Relaxed structures from a DFT study of the aqueous cleavage of the Al-N bond of [Al(OH)3-NH2]⁻ (a cluster model of AlN in an alkali) by HF2⁻; 3 further explicit waters

They can include metastable forms and fragments. Learned potentials proposed many of the starting structures.

The reactants' complex (1 Al, 2 F, 12 H, 1 N and 6 O atoms, charge -2, singlet), relaxed in B3LYP-D4 in a continuum of water:
22
pbc="F F F"
O -1.38 -0.551 -1.041
Al -1.207 1.168 -0.728
O -1.979 2.167 -1.942
O -1.708 1.708 0.851
N 0.719 1.51 -0.822
F -0.571 0.199 2.72
F 1.719 -2.247 0.564
O 1.032 -1.702 -1.912
O -0.813 -2.015 1.313
O 1.792 0.194 1.548
H -1.28 -1.116 -0.242
H -1.935 1.879 -2.863
H -1.319 1.186 1.598
H 1.155 1.119 -1.663
H 0.947 2.509 -0.807
H 1.826 -0.732 1.186
H 0.166 -1.268 -1.739
H 1.349 -1.93 -0.997
H -0.766 -1.207 1.891
H 0.131 -2.174 1.051
H 0.927 0.227 2.038
H 1.195 1.075 -0.004

The products' complex (1 Al, 2 F, 12 H, 1 N and 6 O atoms, charge -2, singlet), relaxed in B3LYP-D4 in a continuum of water:
22
pbc="F F F"
O -0.439 2.215 1.335
Al -0.991 1.524 -0.193
O -1.979 0.102 0.147
O 0.351 1.058 -1.213
N -0.062 -1.097 -2.949
F -1.957 2.707 -1.002
F 1.543 -1.487 1.911
O 2.562 0.204 0.17
O 0.279 0.375 3.269
O -0.548 -2.24 0.509
H 0.175 2.961 1.299
H -2.704 0.191 0.78
H 0.198 0.313 -1.856
H -1.018 -1.447 -2.854
H 0.089 -0.924 -3.945
H 0.248 -1.967 1.037
H 2.197 -0.442 0.829
H 1.767 0.528 -0.323
H 0.764 -0.335 2.772
H 0.033 1.037 2.58
H 0.555 -1.87 -2.69
H -1.065 -1.408 0.389

An intermediate (1 Al, 2 F, 12 H, 1 N and 6 O atoms, charge -2, singlet), relaxed in B3LYP-D4 in a continuum of water:
22
pbc="F F F"
O -1.024 1.075 0.829
Al -0.982 0.559 -0.905
O -2.043 1.428 -2.063
O 0.251 -0.579 -1.583
N 0.443 2.042 -1.168
F -2.158 -0.811 -0.585
F 1.381 -1.861 2.018
O 2.547 -1.149 -0.231
O 1.108 0.715 2.485
O -1.021 -2.58 1.212
H -1.677 0.576 1.338
H -2.889 0.988 -2.215
H -0.092 -1.479 -1.662
H 0.752 2.122 -2.141
H 0.105 2.967 -0.892
H -0.119 -2.262 1.484
H 2.163 -1.447 0.634
H 1.744 -0.897 -0.755
H 1.246 -0.261 2.362
H 0.354 0.909 1.871
H 1.283 1.863 -0.612
H -1.372 -1.919 0.579
